Relaxed crystal structures

RbTl3O5 (Pnma), relaxed in r2SCAN:
{"group": "Pnma", "cell": {"a": 10.004, "b": 3.478, "c": 17.443}, "sites": [["Rb", "4c", 0.0316, 0.25, 0.1327], ["Tl", "4c", 0.1173, 0.25, 0.6581], ["Tl", "4c", 0.1825, 0.25, 0.3193], ["Tl", "4c", 0.3455, 0.25, 0.9875], ["O", "4c", 0.0236, 0.25, 0.426], ["O", "4c", 0.2173, 0.25, 0.8844], ["O", "4c", 0.2412, 0.25, 0.5542], ["O", "4c", 0.2865, 0.25, 0.2093], ["O", "4c", 0.4405, 0.25, 0.7725]]}

RbY3O5 (Pnma), relaxed in r2SCAN:
{"group": "Pnma", "cell": {"a": 10.162, "b": 3.464, "c": 17.537}, "sites": [["Rb", "4c", 0.0363, 0.25, 0.1327], ["Y", "4c", 0.1055, 0.25, 0.6579], ["Y", "4c", 0.1922, 0.25, 0.3145], ["Y", "4c", 0.3423, 0.25, 0.9856], ["O", "4c", 0.0233, 0.25, 0.4208], ["O", "4c", 0.2194, 0.25, 0.884], ["O", "4c", 0.2294, 0.25, 0.5503], ["O", "4c", 0.3069, 0.25, 0.2105], ["O", "4c", 0.4285, 0.25, 0.7725]]}
